Relaxed structures from a DFT study of these cases:
- an O vacancy with added N near the interface of amorphous Al2O3 on amorphous InGaZn4O7
- an O vacancy near the interface of amorphous Al2O3 on amorphous InGaZn4O7

They can include metastable forms and reference structures, such as a clean host or a free molecule. Learned potentials proposed many of the starting structures, and made any amorphous part.

A periodic cell (Al52Ga11In11NO154Zn44, charge +1), relaxed in HSE06:
273
Lattice="11 0 0 0 11 0 0 0 25.5228" pbc="T T T"
O 2.214 0.337 0.019
Al 3.654 1.366 0.05
Zn 3.62 4.416 0.028
Zn 0.59 1.352 0.206
O 5.566 3.909 0.156
O 8.596 7.777 0.176
Al 10.736 4.599 0.33
Zn 2.279 6.996 0.364
Zn 10.557 7.92 0.382
Zn 5.125 8.656 0.364
Ga 6.683 0.521 0.497
In 7.612 5.843 0.645
O 7.041 9.752 0.58
O 3.237 8.855 0.778
Zn 8.653 2.324 1.415
O 3.032 5.626 1.423
O 6.053 7.217 1.416
O 3.991 1.887 1.706
O 10.456 1.569 1.839
O 6.904 1.383 2.108
O 7.795 4.012 2.056
O 10.9 4.496 2.111
O 0.891 7.619 2.067
In 7.766 8.47 2.117
In 5.749 3.212 2.254
Zn 4.497 6.544 2.365
Zn 1.388 5.721 2.556
O 8.719 6.62 2.568
Zn 2.373 8.914 2.615
Zn 10.72 10.919 2.829
Ga 3.068 0.971 3.039
O 9.537 9.379 2.983
O 1.69 10.699 3.058
Zn 0.347 2.824 3.157
O 4.91 4.894 3.301
Zn 10.486 7.684 3.485
O 3.807 7.913 3.62
In 8.935 4.848 3.65
O 6.959 9.568 3.664
O 4.425 0.015 3.823
Zn 6.339 0.635 3.835
O 2.19 2.458 3.793
O 5.533 2.538 4.372
O 1.955 5.467 4.442
Zn 5.261 8.975 4.45
In 3.458 3.883 4.579
Ga 8.646 9.99 4.631
O 10.207 3.424 4.683
O 10.27 0.162 4.82
Zn 5.751 5.753 4.846
O 0.942 8.384 4.81
O 9.951 6.33 5.058
Zn 2.621 7.305 5.071
Zn 1.037 10.337 5.205
O 7.567 5.03 5.291
O 7.655 0.401 5.384
O 6.345 7.389 5.6
Zn 4.287 0.56 5.681
In 0.374 4.862 5.742
Zn 9.39 1.548 5.945
O 8.916 8.632 5.86
Ga 8.115 6.86 5.962
O 4.617 4.654 6.07
O 2.434 0.309 6.184
In 6.426 3.245 6.183
O 4.967 9.747 6.226
In 10.78 7.962 6.537
O 1.756 3.621 6.708
O 3.228 7.692 6.86
Zn 6.589 10.758 6.904
O 5.385 1.452 7.047
Zn 1.472 1.703 6.984
O 8.165 2.485 7.149
Zn 5.357 8.117 7.253
Zn 2.884 9.617 7.33
O 0.802 9.507 7.39
O 0.491 6.196 7.46
O 10.675 1.501 7.604
O 8.617 6.835 7.802
Zn 4.6 5.112 7.955
O 6.162 4.015 8.21
Zn 2.259 6.845 8.262
O 6.733 9.532 8.397
Ga 1.88 3.868 8.547
Zn 0.012 10.809 8.542
Zn 4.176 1.209 8.552
Zn 9.64 2.868 8.569
O 5.506 6.727 8.578
Zn 6.933 2.337 8.776
Zn 7.214 5.596 8.86
O 3.825 10.311 8.92
O 2.545 2.189 8.956
Zn 10.102 5.735 8.951
O 3.035 5.156 9.136
In 8.298 8.46 9.238
O 0.297 4.044 9.423
O 8.679 4.424 9.419
O 9.517 10.112 9.655
O 5.636 1.344 9.919
O 2.143 7.797 9.889
Zn 5.641 10.181 9.997
O 8.485 1.989 10.101
O 1.172 10.994 10.156
O 10.204 7.136 10.337
Zn 5.444 7.263 10.424
O 7.419 7.044 10.493
In 2.804 9.614 10.643
Ga 8.513 0.299 10.768
In 2.082 1.712 10.986
Ga 0.871 7.294 11.075
Ga 8.323 3.6 11.163
Zn 3.347 5.136 11.163
O 4.676 8.834 11.247
O 7.2 10.154 11.2
Zn 10.874 10.196 11.333
Ga 5.367 2.342 11.414
Zn 0.283 4.365 11.392
O 6.507 3.806 11.454
O 3.687 3.184 11.598
Zn 8.805 6.853 11.841
O 3.255 0.258 11.895
O 9.484 4.862 11.901
O 1.569 5.783 11.982
O 4.81 6.119 11.971
O 0.59 2.595 12.125
O 0.861 8.799 12.108
O 9.62 0.283 12.238
Zn 6.307 5.25 12.744
O 5.594 1.323 12.99
O 8.326 2.513 12.958
Zn 4.659 7.855 13.009
Zn 7.525 9.643 13
Ga 10.068 1.895 13.171
O 8.858 8.246 13.308
Al 4.014 0.507 13.443
Zn 4.08 3.416 13.657
O 7.765 5.904 13.744
Zn 10.745 8.564 13.729
Zn 9.535 5.117 13.847
O 2.89 7.554 13.803
Al 1.826 6.127 13.92
O 0.047 6.604 14.143
O 6.256 8.363 14.124
Ga 6.975 2.081 14.183
Zn 1.477 2.607 14.17
O 2.559 4.498 14.169
O 0.191 1.093 14.327
O 3.202 1.766 14.271
O 10.46 3.581 14.412
O 4.134 9.99 14.408
O 7.134 10.764 14.609
N 5.78 3.573 14.688
Al 7.718 7.382 14.794
O 1.123 9.512 14.882
Al 2.771 8.868 14.957
Al 5.747 9.764 15.282
Al 0.323 10.939 15.568
O 7.842 1.838 15.865
O 1.69 6.115 15.874
O 9.207 7.696 15.926
O 5.039 3.186 15.967
Al 2.741 4.657 16.03
O 4.322 5.65 15.959
Al 0.017 6.79 15.993
O 9.666 10.364 16.008
Al 8.075 0.125 16.079
Al 10.737 3.752 16.114
Al 5.999 4.939 16.077
O 6.83 6.529 16.145
O 1.483 3.292 16.208
O 5.359 0.139 16.584
O 10.136 5.372 16.581
O 3.215 8.361 16.583
O 6.542 8.993 16.701
O 0.952 0.585 16.988
O 7.465 4.241 16.983
Al 4.982 1.775 17.096
Al 9.763 8.934 17.054
O 0.36 8.177 17.151
O 9.882 2.867 17.288
Al 3.626 6.515 17.415
Al 1.681 2.029 17.469
Al 8.006 2.58 17.541
Al 8.654 5.379 17.59
Al 6.514 7.486 17.741
O 7.742 0.031 17.829
O 3.05 4.744 17.817
O 3.376 1.602 17.856
Al 1.961 8.621 17.863
Al 6.117 10.253 18.026
O 6.216 2.401 18.224
O 5.155 6.476 18.363
O 7.865 6.637 18.549
O 2.553 7.198 18.653
O 9.496 9.451 18.717
O 2.275 10.072 18.789
O 1.16 2.944 18.88
O 5.923 8.796 19.038
O 8.81 1.935 19.134
Al 10.248 3.07 19.12
O 9.249 4.601 19.132
Al 3.376 0.394 19.202
O 5.131 0.172 19.329
Al 8.958 0.169 19.28
Al 2.541 4.187 19.397
Al 5.789 3.144 19.743
O 3.98 3.164 20.055
O 6.53 4.728 20.073
O 1.227 5.284 20.065
Al 5.275 5.971 20.069
O 0.803 8.433 20.105
Al 10.072 8.533 20.09
Al 8.248 5.653 20.171
O 10.716 0.269 20.253
Al 2.125 6.956 20.346
Al 1.241 10.173 20.39
O 9.38 7.032 20.481
O 3.654 5.633 20.63
Al 5.066 8.679 20.584
O 7.775 10.817 20.588
O 2.493 0.462 20.748
Al 6.133 0.394 20.894
O 10.63 3.025 20.934
O 3.346 8.371 20.991
O 5.906 2.112 21.157
O 5.912 7.204 21.182
Al 0.671 4.349 21.422
Al 10.797 1.425 21.674
O 9.585 9.219 21.666
O 5.328 10.02 21.665
Al 4.224 2.69 21.833
O 2.295 3.742 22.048
O 8.439 5.571 22.037
O 1.891 6.644 22.134
Al 9.078 7.316 22.206
Al 8.441 10.501 22.244
O 1.003 10.1 22.327
O 9.28 1.144 22.524
Al 3.358 5.366 22.506
Al 2.397 0.342 22.552
O 3.989 1.181 22.753
O 4.769 4.117 22.807
Al 3.022 8.097 22.755
O 1.117 1.631 22.931
O 10.864 4.806 22.95
O 6.872 0.358 22.995
O 7.681 7.965 23.009
Al 6.025 7.248 23.082
O 4.265 6.863 23.158
Al 9.025 4.592 23.338
O 10.494 7.509 23.273
O 7.615 3.403 23.394
Al 10.665 9.334 23.351
Al 5.101 10.601 23.389
Al 7.946 1.683 23.548
O 3.294 9.88 23.49
Al 0.879 6.365 23.646
Al 1.697 3.278 23.779
O 9.005 9.968 23.902
Al 6.095 4.238 23.988
O 2.335 5.106 24.074
O 5.801 8.897 24.088
O 6.581 5.903 24.206
O 1.985 7.888 24.213
Al 7.74 8.913 24.559
O 3.063 2.753 24.768
Al 2.162 9.598 25.005
O 5.083 0.437 25.084
O 0.439 3.174 25.099
O 9.127 4.763 25.116
O 0.344 9.564 25.057
O 8.051 1.499 25.272
O 0.395 6.162 25.407

A periodic cell (Al52Ga11In11NO154Zn44, charge +1), relaxed in HSE06:
273
Lattice="11 0 0 0 11 0 0 0 25.5228" pbc="T T T"
O 2.217 0.337 0.026
Al 3.655 1.367 0.041
Zn 3.616 4.41 0.031
Zn 0.587 1.351 0.173
O 5.557 3.898 0.155
O 8.597 7.785 0.177
Al 10.732 4.604 0.325
Zn 2.298 6.979 0.331
Zn 10.559 7.929 0.377
Zn 5.126 8.659 0.365
Ga 6.682 0.524 0.494
In 7.612 5.851 0.649
O 7.042 9.756 0.576
O 3.236 8.852 0.769
Zn 8.648 2.332 1.399
O 3.03 5.629 1.421
O 6.046 7.224 1.422
O 3.994 1.889 1.698
O 10.454 1.578 1.817
O 7.792 4.013 2.047
O 6.903 1.383 2.105
O 10.898 4.499 2.107
O 0.884 7.627 2.079
In 7.765 8.473 2.111
In 5.752 3.213 2.249
Zn 4.492 6.546 2.368
Zn 1.385 5.729 2.545
O 8.701 6.617 2.565
Zn 2.38 8.909 2.589
Zn 10.688 10.923 2.777
Ga 3.072 0.979 3.024
O 9.54 9.375 2.977
O 1.682 10.703 3.033
Zn 0.342 2.822 3.146
O 4.897 4.888 3.291
Zn 10.487 7.686 3.488
In 8.935 4.843 3.637
O 3.803 7.923 3.619
O 6.967 9.59 3.649
O 4.405 0.026 3.839
Zn 6.324 0.654 3.844
O 2.184 2.451 3.789
O 5.555 2.548 4.358
O 1.956 5.478 4.435
Zn 5.285 8.963 4.428
In 3.449 3.88 4.577
Ga 8.646 10.003 4.62
O 10.206 3.429 4.673
O 10.274 0.173 4.793
Zn 5.762 5.724 4.829
O 0.943 8.413 4.836
O 9.952 6.349 5.037
Zn 1.071 10.372 5.049
Zn 2.618 7.316 5.069
O 7.579 5.02 5.286
O 7.664 0.417 5.377
O 6.348 7.377 5.553
Zn 4.246 0.492 5.715
In 0.374 4.863 5.722
Ga 8.119 6.86 5.923
O 8.908 8.65 5.861
Zn 9.382 1.531 5.954
O 4.612 4.65 6.06
O 2.381 0.228 6.201
In 6.425 3.225 6.183
O 5.033 9.735 6.204
In 10.774 7.98 6.539
O 1.737 3.582 6.673
O 3.207 7.708 6.867
Zn 6.603 10.782 6.907
O 5.353 1.449 7.033
Zn 1.46 1.664 6.999
O 8.158 2.467 7.167
Zn 5.295 8.098 7.193
O 0.498 6.186 7.431
Zn 2.778 9.596 7.398
O 10.662 1.448 7.622
O 0.778 9.373 7.618
O 8.63 6.83 7.761
Zn 4.596 5.114 7.943
O 6.163 4.021 8.19
Zn 2.226 6.873 8.284
O 6.771 9.631 8.443
Ga 1.878 3.844 8.508
O 5.519 6.742 8.522
Zn 4.184 1.206 8.563
Zn 9.634 2.838 8.575
Zn 0 10.797 8.607
Zn 6.925 2.362 8.821
Zn 7.218 5.597 8.837
O 2.514 2.149 8.909
Zn 10.124 5.718 8.899
O 3.827 10.304 8.909
O 3.008 5.155 9.083
In 8.322 8.475 9.134
O 0.297 4.021 9.397
O 8.693 4.435 9.41
O 9.493 10.109 9.722
O 5.618 1.36 9.962
O 2.228 7.768 9.967
Zn 5.673 10.222 10.03
O 8.495 1.984 10.103
O 1.21 10.978 10.235
O 10.268 7.125 10.267
O 7.427 7.097 10.419
Zn 5.44 7.309 10.353
In 2.857 9.636 10.658
Ga 8.483 0.31 10.83
In 2.119 1.724 10.992
Ga 8.312 3.628 11.149
Zn 3.264 5.115 11.119
Ga 0.897 7.281 11.096
O 6.479 3.838 11.285
O 4.713 8.859 11.255
Zn 10.866 10.161 11.347
O 7.128 10.263 11.346
Ga 5.292 2.413 11.419
Zn 0.256 4.352 11.353
O 3.612 3.203 11.505
Zn 8.849 6.843 11.688
O 4.715 6.18 11.826
O 3.432 0.329 11.885
O 9.466 4.931 11.894
O 1.537 5.747 12.016
O 0.58 2.593 12.102
O 0.782 8.748 12.16
O 9.623 0.24 12.27
Zn 5.907 5.076 12.681
O 8.395 2.559 12.847
Zn 4.65 7.844 12.992
Zn 7.501 9.485 13.031
Ga 10.09 1.858 13.126
O 5.51 1.815 13.245
O 8.773 7.982 13.322
Al 4.037 0.526 13.512
Zn 9.68 5.155 13.816
O 2.895 7.528 13.809
Zn 10.681 8.496 13.769
O 7.757 5.589 14.021
Al 1.862 6.086 13.95
Zn 1.436 2.647 14.17
Ga 7.132 2.64 14.223
Zn 4.14 3.186 14.165
O 2.653 4.456 14.213
O 0.07 6.574 14.181
O 6.219 8.2 14.182
O 0.18 1.097 14.323
N 6.709 4.568 14.34
O 3.05 1.605 14.391
O 10.485 3.573 14.43
O 4.167 9.955 14.379
O 7.139 10.574 14.617
Al 7.681 7.281 14.9
O 1.116 9.494 14.871
Al 2.768 8.857 14.951
Al 5.745 9.691 15.319
Al 0.334 10.935 15.552
O 7.842 1.881 15.762
O 5.124 3.136 15.86
O 1.689 6.095 15.888
O 9.211 7.692 15.929
Al 8.071 0.152 15.974
O 4.333 5.621 16.027
Al 0.016 6.767 16.039
O 9.666 10.366 15.967
Al 10.713 3.732 16.146
Al 2.728 4.658 16.104
Al 6 4.866 16.102
O 1.47 3.299 16.241
O 6.873 6.478 16.297
O 5.346 0.127 16.578
O 10.112 5.355 16.611
O 3.213 8.365 16.579
O 6.517 8.956 16.753
O 0.933 0.569 16.992
Al 4.958 1.802 17.029
Al 9.759 8.956 17.039
O 7.46 4.179 17.056
O 0.353 8.181 17.155
O 9.869 2.805 17.297
Al 1.665 2.011 17.483
Al 3.647 6.51 17.467
Al 7.986 2.51 17.559
Al 8.604 5.375 17.612
O 7.761 0.11 17.753
O 3.366 1.601 17.846
Al 6.521 7.492 17.832
O 3.044 4.748 17.872
Al 1.961 8.631 17.858
Al 6.13 10.278 18.019
O 6.186 2.363 18.209
O 5.139 6.521 18.447
O 7.864 6.628 18.631
O 2.535 7.206 18.654
O 9.468 9.452 18.707
O 2.278 10.078 18.786
O 1.147 2.93 18.899
Al 10.232 3.064 19.135
O 9.26 4.599 19.144
O 5.987 8.833 19.088
Al 3.382 0.401 19.194
O 8.785 1.942 19.175
O 5.129 0.166 19.336
Al 8.96 0.178 19.272
Al 2.529 4.17 19.439
Al 5.784 3.122 19.728
O 3.974 3.144 20.074
O 6.52 4.702 20.088
O 1.213 5.29 20.07
Al 5.272 5.947 20.12
O 0.796 8.447 20.099
Al 10.063 8.529 20.081
O 10.712 0.275 20.242
Al 8.264 5.641 20.194
Al 2.11 6.959 20.348
Al 1.238 10.181 20.379
O 9.429 7.01 20.507
Al 5.074 8.671 20.593
O 7.772 10.815 20.573
O 2.493 0.463 20.745
O 3.64 5.619 20.652
Al 6.128 0.38 20.886
O 10.616 3.029 20.951
O 3.349 8.363 20.991
O 5.915 2.101 21.155
O 5.905 7.195 21.211
Al 0.642 4.368 21.428
Al 10.796 1.425 21.674
O 9.573 9.218 21.657
O 5.324 10.015 21.673
Al 4.255 2.675 21.837
O 2.262 3.761 22.053
O 8.416 5.58 22.051
O 1.877 6.653 22.139
Al 9.077 7.324 22.213
Al 8.436 10.503 22.234
O 0.992 10.109 22.322
Al 2.396 0.342 22.545
O 9.277 1.142 22.519
Al 3.341 5.362 22.514
O 3.989 1.178 22.76
O 4.76 4.11 22.815
Al 3.017 8.095 22.753
O 1.115 1.627 22.937
O 6.871 0.353 22.994
O 10.841 4.831 22.955
O 7.677 7.964 23.019
Al 6.018 7.247 23.096
O 4.253 6.859 23.175
Al 9.01 4.599 23.344
O 10.484 7.525 23.29
Al 10.661 9.347 23.35
O 7.607 3.404 23.397
Al 5.1 10.598 23.389
Al 7.942 1.683 23.54
O 3.287 9.88 23.488
Al 0.862 6.374 23.646
Al 1.691 3.279 23.773
O 9.003 9.974 23.897
Al 6.089 4.237 23.994
O 2.325 5.112 24.085
O 5.795 8.897 24.091
O 6.572 5.902 24.221
O 1.972 7.898 24.211
Al 7.74 8.92 24.558
O 3.052 2.753 24.767
Al 2.159 9.602 25.001
O 5.082 0.436 25.083
O 0.428 3.179 25.087
O 9.12 4.766 25.122
O 0.34 9.582 25.06
O 8.05 1.498 25.265
O 0.392 6.169 25.413

A periodic cell (Al52Ga11In11NO154Zn44, net moment 1 μB), relaxed in HSE06:
273
Lattice="11 0 0 0 11 0 0 0 25.5228" pbc="T T T"
Al 3.627 1.349 0.036
Zn 3.577 4.391 0.034
Zn 0.564 1.341 0.186
O 5.524 3.88 0.161
O 8.572 7.765 0.167
Al 10.701 4.588 0.327
Zn 2.249 6.979 0.36
Zn 10.529 7.911 0.413
Zn 5.098 8.639 0.364
Ga 6.653 0.502 0.494
O 7.012 9.734 0.565
In 7.587 5.83 0.66
O 3.21 8.843 0.768
Zn 8.63 2.296 1.415
O 3.007 5.615 1.419
O 6.022 7.206 1.414
O 3.966 1.865 1.693
O 10.444 1.555 1.827
O 6.878 1.364 2.1
O 7.781 3.983 2.056
O 10.881 4.48 2.109
O 0.877 7.604 2.085
In 7.756 8.456 2.103
In 5.729 3.198 2.258
Zn 4.473 6.526 2.372
O 8.668 6.59 2.546
Zn 1.373 5.704 2.565
Zn 2.372 8.905 2.609
Zn 10.732 10.899 2.805
O 9.543 9.364 2.944
Ga 3.062 0.962 3.046
O 1.689 10.687 3.039
Zn 0.344 2.799 3.151
O 4.885 4.878 3.301
Zn 10.496 7.696 3.528
In 8.944 4.827 3.635
O 3.802 7.914 3.614
O 6.962 9.579 3.629
O 4.412 0.015 3.835
Zn 6.318 0.642 3.847
O 2.187 2.451 3.792
O 5.548 2.543 4.359
O 1.967 5.461 4.439
Zn 5.29 8.945 4.436
In 3.453 3.861 4.622
Ga 8.643 10.003 4.59
O 10.216 3.4 4.681
O 10.275 0.156 4.789
Zn 5.761 5.72 4.834
O 0.927 8.374 4.854
O 9.968 6.302 5.018
Zn 2.614 7.313 5.071
Zn 1.007 10.315 5.229
O 7.585 5.017 5.278
O 7.672 0.416 5.354
O 6.351 7.37 5.558
Zn 4.268 0.484 5.717
In 0.395 4.831 5.73
O 8.928 8.62 5.772
Zn 9.419 1.539 5.938
Ga 8.124 6.858 5.907
O 4.643 4.64 6.08
O 2.417 0.238 6.203
In 6.45 3.22 6.182
O 5.076 9.743 6.195
In 10.745 7.931 6.586
O 1.806 3.589 6.681
O 3.248 7.726 6.843
Zn 6.629 10.801 6.909
O 5.376 1.458 7.022
Zn 1.521 1.669 7.031
O 8.189 2.456 7.144
Zn 5.338 8.135 7.231
O 0.563 6.16 7.416
O 0.744 9.484 7.449
Zn 2.79 9.591 7.433
O 10.705 1.477 7.597
O 8.736 6.902 7.726
Zn 4.682 5.116 7.968
O 6.253 4.042 8.188
Zn 2.329 6.791 8.232
O 6.765 9.629 8.436
Ga 1.963 3.84 8.534
O 5.595 6.754 8.532
Zn 4.235 1.188 8.576
Zn 9.701 2.858 8.555
Zn 0.045 10.83 8.633
Zn 6.995 2.37 8.806
Zn 7.304 5.624 8.844
O 2.565 2.134 8.915
Zn 10.239 5.72 8.947
O 3.839 10.304 8.919
O 3.115 5.123 9.118
In 8.333 8.509 9.143
O 0.391 4.019 9.427
O 8.785 4.462 9.356
O 9.516 10.122 9.688
O 2.344 7.747 9.849
O 5.686 1.396 9.929
O 8.562 2.034 10.083
Zn 5.703 10.239 10.079
O 1.177 10.97 10.242
O 10.44 7.129 10.258
O 7.532 7.085 10.408
Zn 5.525 7.288 10.389
In 2.847 9.613 10.684
Ga 8.569 0.361 10.82
In 2.146 1.692 10.991
Ga 8.419 3.67 11.123
Ga 1.078 7.264 11.056
Zn 3.458 5.101 11.215
O 4.759 8.851 11.238
O 6.6 3.881 11.348
O 7.193 10.347 11.344
Ga 5.42 2.44 11.409
Zn 0.39 4.401 11.394
Zn 10.8 9.977 11.378
O 3.724 3.181 11.546
Zn 8.975 6.936 11.721
O 3.457 0.304 11.829
O 9.584 4.94 11.858
O 4.919 6.159 11.919
O 1.695 5.773 12.04
O 1.182 8.81 12.039
O 9.788 0.395 12.178
O 0.718 2.653 12.152
O 9.372 8.602 12.678
Zn 6.377 5.261 12.786
O 8.469 2.61 12.886
Zn 4.723 7.859 12.977
Zn 7.737 9.581 13.029
O 5.655 1.551 13.103
Ga 10.19 1.951 13.12
Al 4.12 0.535 13.418
O 7.927 6.165 13.652
Zn 0.005 8.585 13.69
Zn 9.632 5.267 13.812
O 2.998 7.543 13.878
Zn 4.284 3.305 13.972
Al 1.984 6.088 14.018
Ga 7.118 2.398 14.13
O 6.331 8.324 14.113
Zn 1.558 2.695 14.163
O 2.709 4.457 14.226
O 0.205 6.673 14.227
O 3.204 1.699 14.26
O 0.203 1.238 14.417
O 10.543 3.739 14.405
N 6.157 4.04 14.371
O 4.22 9.992 14.351
O 7.224 10.629 14.625
O 1.232 9.623 14.846
Al 7.553 7.309 14.982
Al 2.852 8.921 14.953
Al 5.789 9.764 15.259
Al 0.371 0.001 15.567
O 7.835 1.875 15.789
O 9.035 7.831 15.841
Al 8.131 0.169 16.002
O 4.345 5.715 16.031
O 1.809 6.018 15.98
Al 0.181 6.723 16.049
O 9.723 10.422 15.981
O 4.62 3.262 16.114
Al 10.773 3.8 16.119
Al 2.954 4.478 16.125
Al 5.912 4.822 16.098
O 1.505 3.275 16.256
O 6.816 6.405 16.274
O 5.341 0.172 16.552
O 10.105 5.437 16.6
O 3.177 8.416 16.599
O 6.345 8.906 16.713
O 7.41 4.178 17.019
Al 9.728 8.959 16.976
O 0.928 0.558 17.054
Al 4.859 1.793 17.088
O 0.328 8.19 17.076
O 9.87 2.901 17.258
Al 3.525 6.503 17.427
Al 1.633 2.019 17.523
Al 7.981 2.551 17.519
Al 8.568 5.378 17.573
O 7.737 10.991 17.743
Al 6.431 7.47 17.817
Al 1.919 8.65 17.838
O 3.305 1.552 17.924
O 3.078 4.727 17.923
Al 6.078 10.248 17.98
O 6.17 2.346 18.195
O 5.032 6.567 18.457
O 7.794 6.61 18.594
O 2.424 7.197 18.634
O 9.489 9.427 18.677
O 2.22 10.044 18.833
O 1.11 2.946 18.926
O 8.798 1.898 19.078
Al 10.209 3.076 19.105
O 9.189 4.585 19.121
O 5.996 8.829 19.092
Al 8.94 0.137 19.237
Al 3.331 0.353 19.235
O 5.088 0.135 19.32
Al 2.518 4.186 19.479
Al 5.747 3.101 19.713
O 3.952 3.114 20.1
O 6.461 4.691 20.063
O 1.153 5.293 20.074
Al 5.204 5.932 20.094
O 0.743 8.417 20.147
Al 10.016 8.507 20.071
Al 8.194 5.631 20.168
O 10.679 0.253 20.26
Al 2.04 6.958 20.34
Al 1.187 10.153 20.415
O 9.355 6.997 20.481
O 3.582 5.581 20.642
Al 5.054 8.643 20.577
O 7.762 10.814 20.561
O 2.454 0.428 20.779
Al 6.108 0.346 20.85
O 10.546 3.024 20.941
O 3.327 8.333 20.98
O 5.91 2.068 21.137
O 5.868 7.159 21.2
Al 0.582 4.357 21.421
O 9.528 9.193 21.649
Al 10.756 1.424 21.666
O 5.309 9.991 21.659
Al 4.266 2.636 21.84
O 2.199 3.76 22.043
O 8.375 5.555 22.033
O 1.846 6.641 22.139
Al 9.038 7.301 22.198
Al 8.414 10.493 22.227
O 0.956 10.084 22.352
O 9.246 1.132 22.524
Al 3.293 5.333 22.507
Al 2.36 0.324 22.57
Al 2.992 8.067 22.747
O 3.968 1.151 22.763
O 4.725 4.08 22.817
O 1.079 1.618 22.928
O 6.849 0.327 22.998
O 10.793 4.817 22.955
O 7.643 7.935 23.014
Al 5.986 7.217 23.088
O 4.223 6.823 23.164
Al 8.965 4.588 23.341
O 10.449 7.498 23.273
O 7.568 3.382 23.4
Al 10.626 9.315 23.363
Al 5.078 10.572 23.38
Al 7.911 1.662 23.547
O 3.265 9.851 23.478
Al 0.831 6.358 23.649
Al 1.656 3.265 23.766
O 8.974 9.951 23.891
Al 6.052 4.217 24.001
O 2.286 5.09 24.083
O 5.762 8.87 24.083
O 6.545 5.878 24.218
O 1.95 7.871 24.214
Al 7.709 8.895 24.549
O 3.021 2.735 24.76
Al 2.13 9.575 24.995
O 5.055 0.415 25.076
O 0.398 3.165 25.088
O 9.087 4.748 25.12
O 0.31 9.543 25.071
O 8.027 1.477 25.27
O 0.356 6.155 25.414
O 2.184 0.322 25.501
